Relaxed point defects in MgMo3Se4 (P-1)

Each is one defect in a periodic cell, named by the atoms that it adds and removes. Nearby atoms may have rearranged, and its site needn't be the most stable one. Unless it was free, the lattice is the bulk crystal's, which may come from another functional.

One Se vacancy (Mg6Mo18Se23), relaxed in r2SCAN:
47
Lattice="7.2279 -6.9276 -0.0019 -0.5812 -7.8325 6.9043 -5.9281 -6.0265 -6.908" pbc="T T T"
Se -0.946 -10.603 -6.05
Mo -3.106 -9.419 -5.179
Se -1.753 -7.2 -4.704
Se -5.355 -8.318 -4.34
Mo -2.225 -11.642 -4.008
Mo -2.51 -4.721 -3.942
Mo -0.91 -9.372 -3.652
Mo 2.516 -10.553 -3.186
Mo -4.495 -10.52 -3.218
Mo -3.181 -8.259 -2.862
Se -0.026 -11.575 -2.518
Se -0.308 -4.597 -2.517
Se -3.687 -12.687 -2.13
Mo -2.309 -10.473 -1.68
Mo 4.654 -10.46 -1.714
Se -0.813 -15.181 -1.319
Se -1.043 -8.229 -1.328
Se 5.946 -8.174 -1.349
Se -4.492 -9.293 -0.871
Se 2.492 -9.274 -0.856
Mg 3.892 -13.593 -0.298
Mg 0.613 -17.363 -0.007
Mg -3.037 -13.852 0.041
Mg 0.358 -10.391 0.021
Mg 3.79 -6.932 -0.029
Mg 0.091 -3.388 -0.019
Se 5.22 -11.526 0.816
Se -1.784 -11.517 0.867
Se 1.787 -12.554 1.244
Se 1.561 -5.626 1.34
Se -5.222 -12.621 1.384
Mo -3.961 -10.358 1.71
Mo 3.059 -10.31 1.695
Se -2.636 -8.128 2.028
Se 4.448 -8.111 2.138
Se 1.013 -16.189 2.536
Se 0.796 -9.22 2.533
Mo 3.911 -12.548 2.85
Mo -1.778 -10.26 3.216
Mo 5.231 -10.284 3.232
Mo 1.663 -11.412 3.647
Mo 3.195 -16.086 3.999
Mo 2.978 -9.16 4.016
Se 6.087 -12.483 4.345
Se 2.45 -13.585 4.74
Mo 3.84 -11.389 5.182
Se 1.685 -10.192 6.054

One Se vacancy (Mg6Mo18Se23, charge -2), loosely relaxed in r2SCAN:
47
Lattice="7.2279 -6.9276 -0.0019 -0.5812 -7.8325 6.9043 -5.9281 -6.0265 -6.908" pbc="T T T"
Se -0.924 -10.63 -6.065
Se -4.657 -4.814 -5.413
Mo -3.082 -9.458 -5.147
Se -1.746 -7.23 -4.636
Se -5.342 -8.392 -4.283
Mo -2.195 -11.669 -3.988
Mo -2.579 -4.752 -3.752
Mo -0.88 -9.432 -3.632
Mo -4.458 -10.605 -3.191
Mo 2.511 -10.476 -3.098
Mo -3.156 -8.333 -2.764
Se 0.046 -11.626 -2.48
Se -0.332 -4.552 -2.419
Se -3.659 -12.766 -2.075
Mo -2.253 -10.572 -1.65
Mo 4.634 -10.338 -1.636
Se -0.775 -15.239 -1.34
Mg 3.359 -12.971 -1.268
Se -0.998 -8.311 -1.314
Se 5.963 -8.072 -1.345
Se -4.444 -9.424 -0.838
Se 2.465 -9.154 -0.819
Mg 0.626 -17.369 -0.028
Mg 0.309 -10.331 0.049
Mg 3.772 -6.888 -0.012
Mg 0.058 -3.331 0.062
Mg -3.124 -13.859 0.173
Se 5.19 -11.574 0.782
Se -1.777 -11.597 0.916
Se 1.78 -12.54 1.212
Se 1.585 -5.664 1.333
Mo -3.95 -10.385 1.745
Mo 3.063 -10.309 1.683
Se -2.642 -8.177 1.988
Se 4.474 -8.136 2.133
Se 1.026 -16.16 2.495
Se 0.805 -9.206 2.546
Mo 3.891 -12.575 2.795
Mo 5.243 -10.332 3.197
Mo -1.793 -10.25 3.245
Mo 1.664 -11.404 3.633
Mo 3.209 -16.017 3.984
Mo 3.01 -9.183 4.018
Se 6.082 -12.534 4.297
Se 2.422 -13.574 4.72
Mo 3.852 -11.428 5.153
Se 1.709 -10.22 6.068

One Se vacancy (Mg6Mo18Se23, charge -4), relaxed in r2SCAN:
47
Lattice="7.2279 -6.9276 -0.0019 -0.5812 -7.8325 6.9043 -5.9281 -6.0265 -6.908" pbc="T T T"
Se -0.884 -10.572 -6.069
Mo -3.085 -9.413 -5.252
Se -1.765 -7.208 -4.915
Se -5.333 -8.3 -4.472
Mo -2.489 -4.744 -4.05
Mo -2.212 -11.63 -4.022
Mo -0.922 -9.341 -3.712
Mo 2.547 -10.56 -3.301
Mo -4.473 -10.536 -3.267
Mo -3.18 -8.232 -2.952
Se -0.042 -11.528 -2.537
Se -0.255 -4.611 -2.548
Se 3.334 -12.681 -2.145
Se -3.669 -12.656 -2
Mo -2.323 -10.453 -1.722
Mo 4.698 -10.468 -1.706
Se -0.75 -15.162 -1.439
Se -1.053 -8.197 -1.347
Se 5.965 -8.227 -1.321
Se -4.54 -9.316 -0.935
Se 2.516 -9.286 -0.83
Mg 0.959 -18.121 -0.066
Mg 0.206 -3.538 -0.108
Mg 3.877 -13.939 -0.028
Mg 0.32 -10.329 0.034
Mg 3.781 -6.917 -0.015
Mg -4.795 -13.533 0.786
Se 5.255 -11.516 0.817
Se -1.782 -11.5 0.861
Se 1.773 -12.517 1.31
Se 1.587 -5.663 1.283
Mo -4.008 -10.417 1.7
Mo 3.088 -10.283 1.692
Se -2.594 -8.107 2.098
Se 4.487 -8.08 2.128
Se 1.063 -16.188 2.543
Se 0.838 -9.189 2.541
Mo 3.94 -12.522 2.847
Mo -1.735 -10.267 3.202
Mo 5.283 -10.274 3.185
Mo 1.697 -11.375 3.683
Mo 3.23 -16.114 4.015
Mo 3.047 -9.108 4.038
Se 6.128 -12.487 4.287
Se 2.503 -13.56 4.752
Mo 3.907 -11.339 5.172
Se 1.722 -10.118 6.044

One Se vacancy (Mg6Mo18Se23, charge -3, atomic moments summing to 0.7 μB), relaxed in r2SCAN:
47
Lattice="7.2279 -6.9276 -0.0019 -0.5812 -7.8325 6.9043 -5.9281 -6.0265 -6.908" pbc="T T T"
Se -0.888 -10.565 -6.074
Mo -3.089 -9.413 -5.257
Se -1.81 -7.187 -4.918
Se -5.329 -8.289 -4.47
Mo -2.207 -11.63 -4.033
Mo -2.467 -4.742 -4.016
Mo -0.923 -9.341 -3.714
Mo 2.549 -10.571 -3.265
Mo -4.464 -10.535 -3.271
Mo -3.177 -8.245 -2.941
Se -0.043 -11.529 -2.547
Se -0.246 -4.602 -2.534
Se 3.328 -12.692 -2.121
Se -3.645 -12.649 -2.031
Mo -2.313 -10.453 -1.722
Mo 4.698 -10.466 -1.694
Se -0.753 -15.159 -1.438
Se -1.043 -8.199 -1.351
Se 5.952 -8.217 -1.329
Se -4.531 -9.327 -0.927
Se 2.516 -9.283 -0.829
Mg 0.921 -18.079 -0.106
Mg 0.206 -3.54 -0.09
Mg 3.885 -13.941 -0.014
Mg 0.327 -10.321 0.039
Mg 3.772 -6.913 -0.018
Mg -4.765 -13.483 0.756
Se 5.254 -11.512 0.825
Se -1.76 -11.514 0.871
Se 1.774 -12.516 1.313
Se 1.586 -5.662 1.283
Mo -3.998 -10.478 1.711
Mo 3.083 -10.282 1.69
Se -2.603 -8.119 2.101
Se 4.486 -8.08 2.123
Se 1.059 -16.227 2.526
Se 0.834 -9.189 2.545
Mo 3.939 -12.521 2.847
Mo -1.743 -10.268 3.212
Mo 5.279 -10.267 3.186
Mo 1.697 -11.376 3.68
Mo 3.216 -16.117 4.008
Mo 3.045 -9.108 4.035
Se 6.131 -12.485 4.27
Se 2.502 -13.563 4.745
Mo 3.908 -11.338 5.168
Se 1.717 -10.128 6.039

One Se vacancy (Mg6Mo18Se23, charge -1, atomic moments summing to 0.7 μB), loosely relaxed in r2SCAN:
47
Lattice="7.2279 -6.9276 -0.0019 -0.5812 -7.8325 6.9043 -5.9281 -6.0265 -6.908" pbc="T T T"
Se -0.928 -10.631 -6.05
Se -4.645 -4.807 -5.446
Mo -3.087 -9.458 -5.15
Se -1.752 -7.227 -4.645
Se -5.338 -8.377 -4.289
Mo -2.199 -11.679 -3.988
Mo -2.532 -4.729 -3.837
Mo -0.886 -9.423 -3.628
Mo -4.467 -10.59 -3.188
Mo 2.516 -10.514 -3.123
Mo -3.16 -8.333 -2.786
Se 0.021 -11.618 -2.481
Se -0.315 -4.562 -2.454
Se -3.659 -12.75 -2.089
Mo -2.272 -10.546 -1.651
Mo 4.653 -10.38 -1.655
Se -0.788 -15.23 -1.327
Se -1.017 -8.288 -1.317
Se 5.958 -8.104 -1.338
Mg 3.349 -12.95 -1.127
Se -4.46 -9.38 -0.841
Se 2.479 -9.199 -0.828
Mg 0.61 -17.355 -0.031
Mg 3.77 -6.899 -0.012
Mg 0.068 -3.343 0.05
Mg -3.11 -13.867 0.138
Mg 0.318 -10.32 0.056
Se 5.208 -11.574 0.795
Se -1.776 -11.567 0.916
Se 1.786 -12.552 1.204
Se 1.585 -5.665 1.347
Mo -3.955 -10.378 1.74
Mo 3.067 -10.313 1.688
Se -2.651 -8.172 2.008
Se 4.473 -8.137 2.135
Se 1.02 -16.18 2.518
Se 0.805 -9.21 2.55
Mo 3.898 -12.575 2.805
Mo 5.241 -10.324 3.211
Mo -1.787 -10.245 3.244
Mo 1.666 -11.411 3.637
Mo 3.204 -16.046 3.997
Mo 3.003 -9.185 4.02
Se 6.083 -12.529 4.311
Se 2.431 -13.585 4.723
Mo 3.85 -11.428 5.16
Se 1.704 -10.223 6.068

One Se vacancy (Mg6Mo18Se23, charge +1, atomic moments summing to 0.7 μB), relaxed in r2SCAN:
47
Lattice="7.2279 -6.9276 -0.0019 -0.5812 -7.8325 6.9043 -5.9281 -6.0265 -6.908" pbc="T T T"
Se -0.912 -10.622 -6.053
Mo -3.132 -9.448 -5.208
Se -1.829 -7.185 -4.78
Se -5.381 -8.356 -4.392
Mo -2.255 -11.653 -4.026
Mo -2.509 -4.712 -3.981
Mo -0.971 -9.375 -3.676
Mo -4.523 -10.55 -3.243
Mo 2.481 -10.503 -3.217
Mo -3.238 -8.287 -2.884
Se -0.077 -11.556 -2.55
Se -0.306 -4.639 -2.523
Se -3.74 -12.71 -2.105
Se 3.243 -12.691 -2.148
Mo -2.343 -10.494 -1.712
Mo 4.647 -10.473 -1.686
Se -0.736 -15.118 -1.427
Se -1.089 -8.242 -1.328
Se 5.924 -8.239 -1.332
Se -4.518 -9.378 -0.834
Se 2.482 -9.269 -0.841
Mg -2.62 -13.871 -0.13
Mg 0.424 -16.988 0.03
Mg 3.914 -13.889 0.004
Mg 0.338 -10.373 -0.004
Mg 3.682 -6.93 0.003
Mg 0.145 -3.521 -0.043
Se 5.214 -11.534 0.83
Se -1.787 -11.525 0.87
Se 1.756 -12.565 1.313
Se 1.525 -5.661 1.318
Mo -3.956 -10.371 1.735
Mo 3.044 -10.332 1.678
Se -2.565 -8.13 2.138
Se 4.432 -8.118 2.112
Se 1.009 -16.17 2.54
Se 0.79 -9.235 2.528
Mo 3.916 -12.55 2.863
Mo -1.767 -10.294 3.246
Mo 5.233 -10.295 3.179
Mo 1.662 -11.42 3.665
Mo 3.207 -16.088 4.022
Mo 2.966 -9.158 3.989
Se 6.076 -12.469 4.351
Se 2.465 -13.581 4.757
Mo 3.851 -11.372 5.177
Se 1.69 -10.18 6.036
